Relaxed structures from a DFT study of Si substituting for Al at the metastable form of the Σ5 (310)[001] symmetric tilt grain boundary in θ-CuAl2

They can include metastable forms and reference structures, such as a clean host or a free molecule. Learned potentials proposed many of the starting structures, and made any amorphous part.

A periodic cell (Al111Cu56Si), relaxed in r2SCAN with the first 24 atoms held:
168
Lattice="9.5995 0 0 -2.3999 9.4891 0 0 0 26.8257" pbc="T T T"
Al 3.6 2.923 0.104
Al 8.4 2.923 0.104
Al -1.199 8.609 0.603
Al 3.6 8.609 0.603
Al 1.2 2.203 1.254
Al 6 2.203 1.254
Cu 0.021 4.552 1.333
Cu 2.38 4.552 1.333
Cu 4.82 4.552 1.333
Cu 7.179 4.552 1.333
Al 3.6 0.436 1.421
Al 8.4 0.436 1.421
Al 1.2 6.786 1.358
Al 6 6.786 1.358
Al 1.2 6.831 25.486
Al 6 6.831 25.486
Al 1.2 3.562 25.773
Al 6 3.562 25.773
Cu 0.025 1.041 26.032
Cu 2.376 1.041 26.032
Cu 4.824 1.041 26.032
Cu 7.175 1.041 26.032
Al -1.199 5.928 26.422
Al 3.6 5.928 26.422
Al 3.588 2.86 2.875
Al 8.387 2.861 2.876
Al -1.202 6.093 2.891
Al 3.598 6.094 2.891
Cu -0.004 8.315 2.975
Cu 2.395 8.309 2.978
Cu 4.795 8.315 2.974
Cu 7.195 8.309 2.979
Al 1.186 0.972 3.525
Al 5.986 0.972 3.525
Al 1.19 4.264 3.553
Al 5.99 4.263 3.553
Al 1.185 6.716 4.638
Al 5.984 6.715 4.638
Al 3.587 0.321 4.717
Al 8.386 0.322 4.718
Cu -0.022 2.593 5.059
Cu 2.382 2.589 5.059
Cu 4.777 2.593 5.059
Cu 7.182 2.589 5.06
Al -1.22 4.84 5.301
Al 3.579 4.84 5.301
Al -1.213 8.02 5.282
Al 3.586 8.019 5.282
Al 5.97 0.926 6.549
Al 1.169 0.928 6.55
Al 1.174 4.168 6.666
Al 5.975 4.169 6.665
Cu -0.028 6.397 6.906
Cu 2.372 6.402 6.904
Cu 4.773 6.398 6.906
Cu 7.172 6.403 6.904
Al 1.167 8.633 7.138
Al 5.966 8.635 7.138
Al 3.57 2.355 7.28
Al 8.371 2.355 7.28
Al 3.562 4.765 8.497
Al 8.363 4.764 8.499
Al -1.234 7.98 8.481
Al 3.565 7.98 8.481
Cu -0.042 0.701 8.776
Cu 2.369 0.703 8.771
Cu 4.757 0.7 8.771
Cu 7.169 0.704 8.77
Al 1.162 2.952 9.058
Al 5.961 2.952 9.057
Al 1.166 6.11 9.159
Al 5.965 6.11 9.159
Al 5.965 8.539 10.35
Al 1.163 8.534 10.351
Al 3.554 2.192 10.469
Al 8.359 2.196 10.465
Cu -0.05 4.466 10.761
Cu 2.363 4.463 10.758
Cu 4.748 4.468 10.761
Cu 7.164 4.465 10.763
Al -1.237 6.784 10.848
Al 3.565 6.784 10.849
Al 5.96 0.338 10.929
Al 1.167 0.35 10.936
Al 1.15 2.667 12.087
Al 5.944 2.655 12.061
Al 1.162 5.891 12.401
Al 5.959 5.88 12.413
Cu -0.01 8.448 12.622
Cu 2.341 8.453 12.63
Cu 4.789 8.461 12.617
Cu 7.141 8.463 12.619
Al 3.564 3.6 13.016
Al 8.335 3.587 13.019
Al -1.247 6.582 13.539
Al 3.573 6.587 13.542
Al 3.57 0.908 14.007
Al 8.375 0.904 14.015
Al 5.966 2.703 14.735
Al 1.159 7.308 14.676
Al 5.963 7.345 14.659
Al 1.173 2.713 14.772
Cu -0.015 4.952 14.751
Cu 2.343 4.96 14.76
Cu 4.79 4.955 14.803
Cu 7.136 4.956 14.806
Al -1.229 9.065 14.834
Al 3.566 9.081 14.84
Al 3.524 3.397 16.312
Al 8.417 3.4 16.313
Al -1.243 6.631 16.297
Al 3.593 6.642 16.299
Cu -0.022 1.184 16.386
Cu 2.374 1.171 16.384
Cu 4.778 1.216 16.397
Cu 7.168 1.22 16.392
Al 1.186 8.536 16.942
Al 5.969 8.558 16.943
Al 1.173 5.227 16.977
Si 5.966 5.253 16.966
Al 5.979 2.912 17.998
Al 1.182 2.766 18.064
Al -1.225 9.166 18.123
Al 3.578 9.174 18.123
Cu -0.023 6.908 18.468
Cu 2.387 6.903 18.467
Cu 4.791 6.878 18.455
Cu 7.173 6.872 18.452
Al 3.599 1.492 18.684
Al 8.364 1.494 18.683
Al 3.558 4.65 18.726
Al 8.414 4.648 18.728
Al 5.993 8.563 19.946
Al 1.195 8.571 19.955
Al 1.186 5.318 20.079
Al 5.984 5.326 20.108
Cu -0.008 3.081 20.328
Cu 2.39 3.085 20.33
Cu 4.795 3.095 20.298
Cu 7.186 3.099 20.302
Al 1.198 0.852 20.538
Al 5.999 0.858 20.539
Al -1.209 7.137 20.685
Al 3.592 7.137 20.685
Al 3.602 1.508 21.884
Al 8.391 1.51 21.887
Al 3.6 4.727 21.906
Al 8.399 4.728 21.906
Cu -0.006 8.79 22.177
Cu 2.406 8.791 22.18
Cu 4.794 8.789 22.169
Cu 7.205 8.793 22.173
Al 1.201 6.542 22.461
Al 6.002 6.549 22.477
Al 1.197 3.381 22.576
Al 5.995 3.385 22.566
Al 1.201 0.948 23.761
Al 6.001 0.951 23.755
Al -1.196 7.297 23.867
Al 3.604 7.3 23.872
Al 3.601 2.711 24.242
Al 8.403 2.711 24.243
Cu -0.004 5.031 24.169
Cu 2.409 5.03 24.168
Cu 4.795 5.029 24.172
Cu 7.209 5.028 24.171
Al 1.199 9.152 24.34
Al 5.997 9.151 24.337

A periodic cell (Al111Cu56Si), relaxed in r2SCAN with the first 24 atoms held:
168
Lattice="9.5995 0 0 -2.3999 9.4891 0 0 0 26.8257" pbc="T T T"
Al 3.6 2.923 0.104
Al 8.4 2.923 0.104
Al -1.199 8.609 0.603
Al 3.6 8.609 0.603
Al 1.2 2.203 1.254
Al 6 2.203 1.254
Cu 0.021 4.552 1.333
Cu 2.38 4.552 1.333
Cu 4.82 4.552 1.333
Cu 7.179 4.552 1.333
Al 3.6 0.436 1.421
Al 8.4 0.436 1.421
Al 1.2 6.786 1.358
Al 6 6.786 1.358
Al 1.2 6.831 25.486
Al 6 6.831 25.486
Al 1.2 3.562 25.773
Al 6 3.562 25.773
Cu 0.025 1.041 26.032
Cu 2.376 1.041 26.032
Cu 4.824 1.041 26.032
Cu 7.175 1.041 26.032
Al -1.199 5.928 26.422
Al 3.6 5.928 26.422
Al 3.588 2.864 2.878
Al 8.387 2.863 2.878
Al -1.203 6.1 2.888
Al 3.598 6.101 2.889
Cu -0.005 8.322 2.974
Cu 2.395 8.317 2.979
Cu 4.795 8.323 2.975
Cu 7.195 8.316 2.979
Al 1.185 0.983 3.53
Al 5.987 0.984 3.53
Al 1.191 4.276 3.554
Al 5.991 4.276 3.554
Al 1.185 6.73 4.639
Al 5.984 6.729 4.639
Al 3.587 0.336 4.714
Al 8.387 0.336 4.718
Cu -0.023 2.61 5.063
Cu 2.382 2.605 5.063
Cu 4.777 2.61 5.062
Cu 7.181 2.606 5.065
Al -1.222 4.857 5.304
Al 3.577 4.857 5.304
Al -1.215 8.039 5.281
Al 3.586 8.04 5.282
Al 5.97 0.95 6.555
Al 1.165 0.95 6.556
Al 1.173 4.187 6.674
Al 5.974 4.189 6.673
Cu -0.03 6.42 6.902
Cu 2.37 6.424 6.904
Cu 4.771 6.421 6.906
Cu 7.171 6.428 6.901
Al 1.165 8.661 7.138
Al 5.965 8.665 7.146
Al 3.568 2.381 7.282
Al 8.371 2.386 7.287
Al 3.561 4.79 8.504
Al 8.362 4.793 8.51
Al -1.237 8.021 8.462
Al 3.564 8.022 8.46
Cu -0.044 0.738 8.789
Cu 2.365 0.733 8.776
Cu 4.756 0.731 8.777
Cu 7.165 0.743 8.785
Al 1.161 2.988 9.08
Al 5.958 2.988 9.081
Al 1.162 6.142 9.152
Al 5.967 6.142 9.152
Al 3.555 2.242 10.438
Al 1.161 8.583 10.354
Al 5.959 8.585 10.356
Al 8.357 2.243 10.465
Cu -0.049 4.503 10.781
Cu 2.37 4.511 10.784
Cu 4.743 4.514 10.779
Cu 7.161 4.497 10.782
Al -1.242 6.835 10.808
Al 3.563 6.849 10.812
Al 1.162 0.408 10.961
Al 5.955 0.421 10.955
Al 1.184 2.736 12.112
Al 5.91 2.743 12.127
Al 1.153 6.125 12.223
Al 5.962 6.107 12.239
Cu -0.019 8.491 12.632
Cu 2.335 8.518 12.636
Cu 4.781 8.498 12.625
Cu 7.137 8.471 12.63
Si 3.544 3.428 12.97
Al 8.352 3.514 13.027
Al -1.237 6.553 13.484
Al 3.553 6.585 13.489
Al 3.559 0.933 14.013
Al 8.366 0.864 14.054
Cu 2.352 4.861 14.642
Cu 4.764 4.858 14.633
Cu -0.022 4.918 14.728
Cu 7.137 4.923 14.727
Al 1.156 7.237 14.653
Al 5.956 7.242 14.653
Al 1.102 2.672 14.819
Al 6.02 2.674 14.827
Al -1.234 9.037 14.844
Al 3.556 9.037 14.845
Al 3.563 3.384 16.307
Al 8.361 3.378 16.317
Al -1.231 6.603 16.273
Al 3.572 6.556 16.253
Cu -0.037 1.144 16.424
Cu 7.168 1.133 16.418
Cu 2.366 1.16 16.382
Cu 4.762 1.158 16.384
Al 1.17 5.193 16.927
Al 5.958 5.189 16.926
Al 1.167 8.489 16.914
Al 5.972 8.478 16.921
Al 1.172 2.756 18.047
Al 5.975 2.751 18.045
Al -1.227 9.135 18.129
Al 3.565 9.131 18.126
Cu 2.379 6.865 18.439
Cu 4.775 6.867 18.447
Cu -0.024 6.875 18.46
Cu 7.178 6.865 18.459
Al 3.571 1.447 18.69
Al 8.375 1.44 18.709
Al 3.582 4.627 18.703
Al 8.383 4.628 18.707
Al 1.191 8.535 19.948
Al 5.989 8.528 19.957
Al 1.184 5.299 20.065
Al 5.979 5.295 20.065
Cu -0.011 3.068 20.313
Cu 2.388 3.072 20.311
Cu 4.788 3.063 20.307
Cu 7.186 3.072 20.313
Al 1.194 0.837 20.542
Al 5.996 0.832 20.539
Al -1.21 7.123 20.681
Al 3.586 7.122 20.672
Al 3.595 1.491 21.885
Al 8.392 1.489 21.886
Al 3.598 4.713 21.897
Al 8.399 4.713 21.899
Cu -0.008 8.772 22.175
Cu 2.403 8.774 22.176
Cu 4.791 8.768 22.177
Cu 7.204 8.775 22.181
Al 1.201 6.524 22.454
Al 5.998 6.523 22.452
Al 1.195 3.372 22.565
Al 5.995 3.371 22.565
Al 1.199 0.941 23.757
Al 6 0.939 23.756
Al -1.198 7.285 23.865
Al 3.602 7.286 23.868
Al 3.603 2.702 24.241
Al 8.402 2.703 24.241
Cu -0.005 5.023 24.168
Cu 2.409 5.021 24.165
Cu 4.795 5.022 24.166
Cu 7.208 5.021 24.165
Al 1.199 9.15 24.338
Al 5.998 9.149 24.34

A periodic cell (Al111Cu56Si), relaxed in r2SCAN with the first 24 atoms held:
168
Lattice="9.5995 0 0 -2.3999 9.4891 0 0 0 26.8257" pbc="T T T"
Al 3.6 2.923 0.104
Al 8.4 2.923 0.104
Al -1.199 8.609 0.603
Al 3.6 8.609 0.603
Al 1.2 2.203 1.254
Al 6 2.203 1.254
Cu 0.021 4.552 1.333
Cu 2.38 4.552 1.333
Cu 4.82 4.552 1.333
Cu 7.179 4.552 1.333
Al 3.6 0.436 1.421
Al 8.4 0.436 1.421
Al 1.2 6.786 1.358
Al 6 6.786 1.358
Al 1.2 6.831 25.486
Al 6 6.831 25.486
Al 1.2 3.562 25.773
Al 6 3.562 25.773
Cu 0.025 1.041 26.032
Cu 2.376 1.041 26.032
Cu 4.824 1.041 26.032
Cu 7.175 1.041 26.032
Al -1.199 5.928 26.422
Al 3.6 5.928 26.422
Al 3.589 2.857 2.875
Al 8.39 2.858 2.875
Al -1.202 6.09 2.893
Al 3.598 6.09 2.893
Cu -0.004 8.311 2.973
Cu 2.396 8.306 2.978
Cu 4.796 8.31 2.975
Cu 7.196 8.306 2.978
Al 1.188 0.966 3.524
Al 5.987 0.966 3.523
Al 1.192 4.259 3.553
Al 5.99 4.258 3.554
Al 1.188 6.711 4.639
Al 5.986 6.71 4.639
Al 3.59 0.314 4.718
Al 8.388 0.314 4.719
Cu -0.02 2.585 5.058
Cu 2.384 2.581 5.059
Cu 4.78 2.583 5.057
Cu 7.184 2.579 5.06
Al -1.219 4.831 5.299
Al 3.583 4.831 5.301
Al -1.212 8.011 5.281
Al 3.588 8.01 5.284
Al 1.171 0.918 6.546
Al 5.971 0.913 6.553
Al 1.177 4.159 6.664
Al 5.977 4.156 6.667
Cu -0.023 6.386 6.902
Cu 2.377 6.391 6.908
Cu 4.773 6.385 6.912
Cu 7.172 6.389 6.9
Al 1.177 8.619 7.136
Al 5.962 8.618 7.137
Al 3.577 2.334 7.278
Al 8.37 2.337 7.28
Al 3.566 4.743 8.494
Al 8.366 4.75 8.492
Al 3.568 7.938 8.529
Al -1.233 7.974 8.459
Cu -0.041 0.687 8.769
Cu 2.372 0.689 8.765
Cu 4.761 0.672 8.778
Cu 7.17 0.677 8.777
Al 1.162 2.935 9.055
Al 5.965 2.93 9.056
Al 1.17 6.089 9.16
Al 5.968 6.09 9.161
Al 1.17 8.512 10.35
Al 5.962 8.512 10.351
Al 3.561 2.167 10.461
Al 8.359 2.178 10.464
Cu 2.366 4.436 10.752
Cu 4.753 4.437 10.75
Cu 7.168 4.449 10.757
Cu -0.048 4.453 10.759
Al -1.235 6.768 10.815
Al 1.165 0.327 10.926
Al 5.966 0.324 10.938
Al 3.565 6.727 10.925
Al 1.144 2.642 12.08
Al 5.959 2.644 12.079
Al 1.214 5.874 12.399
Al 5.912 5.865 12.403
Cu -0.007 8.439 12.612
Cu 2.343 8.435 12.633
Cu 4.789 8.434 12.63
Cu 7.138 8.445 12.619
Al 3.554 3.556 12.988
Al 8.351 3.573 13.008
Al -1.237 6.556 13.48
Si 3.564 6.721 13.683
Al 3.571 0.891 14.014
Al 8.373 0.893 14.017
Cu -0.008 4.962 14.736
Cu 2.357 4.994 14.697
Cu 4.771 4.991 14.697
Cu 7.137 4.967 14.743
Al 1.134 7.322 14.674
Al 5.991 7.321 14.675
Al 1.171 2.735 14.765
Al 5.964 2.743 14.767
Al -1.229 9.074 14.828
Al 3.566 9.098 14.849
Al 3.565 3.443 16.289
Al 8.372 3.426 16.3
Al -1.223 6.65 16.282
Al 3.578 6.666 16.306
Cu -0.026 1.205 16.386
Cu 2.373 1.212 16.378
Cu 4.772 1.222 16.388
Cu 7.174 1.205 16.387
Al 5.976 8.543 16.938
Al 1.18 8.55 16.931
Al 1.181 5.259 16.95
Al 5.965 5.259 16.951
Al 1.183 2.805 18.04
Al 5.978 2.807 18.047
Al -1.221 9.189 18.118
Al 3.576 9.199 18.132
Cu -0.018 6.925 18.467
Cu 2.385 6.923 18.47
Cu 4.783 6.925 18.477
Cu 7.187 6.918 18.467
Al 3.579 1.492 18.689
Al 8.381 1.492 18.689
Al 3.588 4.67 18.708
Al 8.39 4.672 18.708
Al 1.195 8.584 19.959
Al 5.997 8.582 19.961
Al 1.186 5.337 20.069
Al 5.988 5.335 20.071
Cu -0.005 3.103 20.307
Cu 2.392 3.11 20.311
Cu 4.793 3.104 20.311
Cu 7.194 3.11 20.313
Al 1.2 0.871 20.543
Al 6.001 0.873 20.546
Al -1.205 7.152 20.687
Al 3.592 7.152 20.692
Al 3.597 1.521 21.885
Al 8.4 1.521 21.885
Al -1.197 4.74 21.904
Al 3.603 4.74 21.904
Cu -0.005 8.799 22.178
Cu 2.407 8.803 22.181
Cu 4.795 8.8 22.179
Cu 7.208 8.801 22.182
Al 6.001 6.55 22.463
Al 1.201 6.55 22.462
Al 1.197 3.39 22.566
Al 5.999 3.392 22.567
Al 1.202 0.958 23.76
Al 6.001 0.958 23.76
Al -1.193 7.303 23.868
Al 3.604 7.302 23.867
Al 3.604 2.716 24.243
Al 8.403 2.716 24.243
Cu -0.003 5.033 24.168
Cu 2.41 5.033 24.167
Cu 4.796 5.035 24.17
Cu 7.21 5.034 24.169
Al 1.199 9.153 24.341
Al 6 9.154 24.341

A periodic cell (Al111Cu56Si), relaxed in r2SCAN with the first 24 atoms held:
168
Lattice="9.5995 0 0 -2.3999 9.4891 0 0 0 26.8257" pbc="T T T"
Al 3.6 2.923 0.104
Al 8.4 2.923 0.104
Al -1.199 8.609 0.603
Al 3.6 8.609 0.603
Al 1.2 2.203 1.254
Al 6 2.203 1.254
Cu 0.021 4.552 1.333
Cu 2.38 4.552 1.333
Cu 4.82 4.552 1.333
Cu 7.179 4.552 1.333
Al 3.6 0.436 1.421
Al 8.4 0.436 1.421
Al 1.2 6.786 1.358
Al 6 6.786 1.358
Al 1.2 6.831 25.486
Al 6 6.831 25.486
Al 1.2 3.562 25.773
Al 6 3.562 25.773
Cu 0.025 1.041 26.032
Cu 2.376 1.041 26.032
Cu 4.824 1.041 26.032
Cu 7.175 1.041 26.032
Al -1.199 5.928 26.422
Al 3.6 5.928 26.422
Al 3.587 2.865 2.876
Al 8.389 2.863 2.875
Al -1.202 6.101 2.886
Al 3.597 6.1 2.888
Cu -0.004 8.324 2.974
Cu 2.395 8.317 2.977
Cu 4.795 8.322 2.972
Cu 7.196 8.317 2.977
Al 1.187 0.984 3.529
Al 5.986 0.981 3.527
Al 1.19 4.277 3.553
Al 5.991 4.276 3.552
Al 1.184 6.733 4.636
Al 5.985 6.733 4.633
Al 3.587 0.337 4.717
Al 8.387 0.336 4.713
Cu -0.022 2.61 5.061
Cu 2.382 2.606 5.06
Cu 4.778 2.61 5.056
Cu 7.182 2.604 5.059
Al -1.219 4.857 5.3
Al 3.577 4.857 5.301
Al -1.213 8.043 5.28
Al 3.587 8.042 5.276
Al 1.171 0.951 6.554
Al 5.968 0.951 6.554
Al 1.175 4.196 6.662
Al 5.974 4.192 6.659
Cu -0.027 6.428 6.9
Cu 2.372 6.434 6.897
Cu 4.773 6.424 6.895
Cu 7.173 6.428 6.895
Al 1.165 8.667 7.144
Al 5.968 8.661 7.138
Al 3.572 2.379 7.277
Al 8.369 2.381 7.281
Al 3.561 4.795 8.489
Al 8.368 4.793 8.491
Al -1.234 8.016 8.473
Al 3.565 8.02 8.461
Cu -0.043 0.73 8.776
Cu 2.367 0.742 8.785
Cu 4.756 0.734 8.786
Cu 7.169 0.731 8.775
Al 5.962 2.981 9.049
Al 1.162 2.99 9.058
Al 5.971 6.143 9.14
Al 1.164 6.154 9.148
Al 3.56 2.262 10.446
Al 1.16 8.581 10.363
Al 5.961 8.565 10.353
Al 8.362 2.232 10.453
Cu 4.753 4.503 10.74
Cu 7.165 4.492 10.747
Cu -0.049 4.509 10.759
Cu 2.368 4.512 10.76
Al -1.257 6.822 10.825
Al 3.581 6.821 10.806
Al 1.151 0.38 10.949
Al 5.968 0.371 10.947
Al 1.13 2.727 12.068
Al 5.972 2.723 12.062
Al 5.971 5.997 12.308
Al 1.147 6.071 12.26
Cu 4.779 8.45 12.63
Cu -0.015 8.49 12.644
Cu 7.135 8.458 12.633
Cu 2.338 8.485 12.651
Al 8.35 3.563 13.023
Al 3.553 3.16 13.217
Al 3.549 6.509 13.461
Al -1.232 6.567 13.514
Al 8.357 0.87 14.02
Si 3.566 0.691 14.173
Cu 2.344 4.861 14.698
Cu 4.771 4.872 14.69
Al 1.175 7.206 14.683
Al 5.939 7.244 14.665
Al 1.097 2.685 14.778
Al 6.018 2.692 14.778
Cu -0.028 4.928 14.758
Cu 7.14 4.946 14.751
Al -1.225 9.041 14.845
Al 3.547 9.008 14.846
Al 3.567 3.389 16.333
Al 8.354 3.379 16.316
Al -1.226 6.626 16.286
Al 3.565 6.571 16.269
Cu 4.761 1.149 16.38
Cu 7.161 1.139 16.377
Cu -0.035 1.154 16.39
Cu 2.37 1.153 16.384
Al 1.168 8.477 16.947
Al 5.972 8.488 16.927
Al 1.172 5.192 16.958
Al 5.959 5.19 16.952
Al 5.977 2.739 18.047
Al 1.172 2.745 18.05
Al -1.229 9.136 18.125
Al 3.569 9.134 18.12
Cu -0.025 6.866 18.478
Cu 2.381 6.862 18.467
Cu 4.775 6.874 18.459
Cu 7.179 6.868 18.464
Al 3.574 1.434 18.694
Al 8.374 1.441 18.69
Al 3.584 4.634 18.723
Al 8.381 4.624 18.714
Al 1.19 8.532 19.962
Al 5.99 8.537 19.956
Al 1.183 5.289 20.077
Al 5.982 5.297 20.075
Cu -0.011 3.06 20.316
Cu 2.39 3.065 20.312
Cu 4.79 3.061 20.308
Cu 7.188 3.069 20.317
Al 1.197 0.831 20.54
Al 5.997 0.831 20.536
Al -1.215 7.122 20.691
Al 3.593 7.121 20.685
Al 3.596 1.489 21.888
Al 8.393 1.489 21.889
Al 3.6 4.708 21.901
Al 8.399 4.709 21.903
Cu -0.008 8.772 22.181
Cu 2.405 8.774 22.181
Cu 4.792 8.771 22.178
Cu 7.203 8.775 22.183
Al 1.202 6.525 22.46
Al 6 6.525 22.46
Al 1.197 3.37 22.569
Al 5.995 3.37 22.569
Al 1.199 0.94 23.759
Al 6 0.94 23.759
Al -1.198 7.285 23.868
Al 3.604 7.287 23.87
Al 3.601 2.704 24.241
Al 8.403 2.703 24.242
Cu -0.005 5.022 24.17
Cu 2.409 5.021 24.167
Cu 4.795 5.022 24.169
Cu 7.209 5.021 24.169
Al 1.199 9.15 24.341
Al 5.997 9.149 24.341

A periodic cell (Al111Cu56Si), relaxed in r2SCAN with the first 24 atoms held:
168
Lattice="9.5995 0 0 -2.3999 9.4891 0 0 0 26.8257" pbc="T T T"
Al 3.6 2.923 0.104
Al 8.4 2.923 0.104
Al -1.199 8.609 0.603
Al 3.6 8.609 0.603
Al 1.2 2.203 1.254
Al 6 2.203 1.254
Cu 0.021 4.552 1.333
Cu 2.38 4.552 1.333
Cu 4.82 4.552 1.333
Cu 7.179 4.552 1.333
Al 3.6 0.436 1.421
Al 8.4 0.436 1.421
Al 1.2 6.786 1.358
Al 6 6.786 1.358
Al 1.2 6.831 25.486
Al 6 6.831 25.486
Al 1.2 3.562 25.773
Al 6 3.562 25.773
Cu 0.025 1.041 26.032
Cu 2.376 1.041 26.032
Cu 4.824 1.041 26.032
Cu 7.175 1.041 26.032
Al -1.199 5.928 26.422
Al 3.6 5.928 26.422
Al 3.593 2.864 2.875
Al 8.392 2.864 2.872
Al -1.201 6.105 2.88
Al 3.599 6.105 2.881
Cu -0.001 8.326 2.973
Cu 2.4 8.321 2.974
Cu 4.8 8.324 2.975
Cu 7.2 8.322 2.971
Al 1.196 0.985 3.526
Al 5.995 0.982 3.528
Al 1.195 4.279 3.549
Al 5.998 4.278 3.55
Al 1.193 6.738 4.624
Al 5.996 6.734 4.627
Al 3.597 0.339 4.716
Al 8.394 0.34 4.714
Cu -0.01 2.612 5.048
Cu 2.395 2.609 5.059
Cu 4.79 2.61 5.055
Cu 7.193 2.607 5.055
Al -1.206 4.861 5.29
Al 3.592 4.86 5.29
Al -1.204 8.059 5.274
Al 3.597 8.053 5.277
Al 1.185 0.963 6.56
Al 5.991 0.957 6.563
Al 1.187 4.195 6.654
Al 5.987 4.198 6.653
Cu -0.009 6.445 6.876
Cu 2.387 6.437 6.883
Cu 4.786 6.429 6.887
Cu 7.186 6.442 6.879
Al 1.19 8.674 7.148
Al 5.987 8.676 7.134
Al 3.594 2.375 7.274
Al 8.39 2.371 7.267
Al 8.366 4.801 8.433
Al 3.572 4.798 8.468
Al -1.217 8.012 8.46
Al 3.595 8.026 8.455
Cu -0.023 0.73 8.781
Cu 4.789 0.73 8.791
Cu 7.196 0.745 8.805
Cu 2.393 0.754 8.794
Al 5.984 2.984 9.048
Al 1.163 2.99 9.055
Al 5.974 6.147 9.127
Al 1.178 6.159 9.124
Al 5.96 8.548 10.347
Al 3.601 2.286 10.394
Al 1.205 8.584 10.364
Al 8.391 2.257 10.469
Cu -0.038 4.532 10.637
Cu 2.359 4.488 10.716
Cu 4.743 4.519 10.729
Cu 7.169 4.52 10.702
Al -1.212 6.825 10.848
Al 3.53 6.804 10.801
Al 1.221 0.343 10.893
Al 5.986 0.417 11.002
Al 5.938 2.796 12.122
Al 5.97 5.961 12.319
Al 1.102 5.74 12.435
Si 0.146 1.664 12.644
Cu -0.005 8.399 12.613
Cu 2.336 8.412 12.622
Cu 4.764 8.351 12.608
Cu 7.136 8.564 12.661
Al 8.398 3.79 12.828
Al 3.382 3.474 12.933
Al 3.523 6.466 13.458
Al -1.275 6.609 13.566
Al 3.545 0.865 14.013
Al 8.24 0.581 14.293
Al 1.176 2.632 14.722
Cu -0.045 4.885 14.735
Cu 2.312 4.852 14.718
Cu 4.755 4.854 14.694
Cu 7.12 4.889 14.712
Al 1.158 7.226 14.661
Al 5.901 7.205 14.683
Al 5.927 2.646 14.795
Al -1.189 8.991 14.927
Al 3.457 8.959 14.873
Al 3.551 3.36 16.32
Al 8.351 3.362 16.309
Al -1.24 6.548 16.303
Al 3.547 6.543 16.27
Cu 2.344 1.145 16.417
Cu 4.734 1.138 16.407
Cu 7.133 1.148 16.43
Cu -0.046 1.15 16.454
Al 5.939 5.167 16.946
Al 1.144 8.47 16.933
Al 5.954 8.482 16.942
Al 1.15 5.185 16.961
Al 1.163 2.747 18.071
Al 5.953 2.736 18.065
Al 3.545 9.116 18.136
Al -1.245 9.12 18.152
Cu -0.042 6.858 18.481
Cu 2.363 6.854 18.462
Cu 4.757 6.858 18.463
Cu 7.158 6.851 18.463
Al 3.559 1.434 18.71
Al 8.361 1.436 18.723
Al 3.571 4.613 18.715
Al 8.367 4.61 18.713
Al 1.177 8.522 19.965
Al 5.974 8.522 19.965
Al 1.17 5.287 20.081
Al 5.964 5.284 20.076
Cu -0.023 3.059 20.329
Cu 2.376 3.063 20.324
Cu 4.776 3.055 20.326
Cu 7.175 3.062 20.323
Al 5.984 0.824 20.546
Al 1.185 0.828 20.556
Al -1.228 7.116 20.693
Al 3.574 7.115 20.687
Al 3.584 1.481 21.895
Al 8.38 1.483 21.898
Al 3.591 4.708 21.904
Al 8.392 4.707 21.907
Cu -0.017 8.765 22.186
Cu 2.395 8.769 22.188
Cu 4.781 8.764 22.185
Cu 7.194 8.769 22.188
Al 1.192 6.522 22.463
Al 5.993 6.52 22.456
Al 1.188 3.371 22.576
Al 5.989 3.369 22.574
Al 1.195 0.937 23.761
Al 5.997 0.937 23.76
Al -1.203 7.282 23.874
Al 3.6 7.283 23.874
Al 3.6 2.704 24.243
Al 8.402 2.704 24.246
Cu -0.008 5.023 24.175
Cu 2.406 5.02 24.168
Cu 4.791 5.021 24.173
Cu 7.205 5.019 24.167
Al 1.192 9.149 24.344
Al 5.993 9.147 24.345
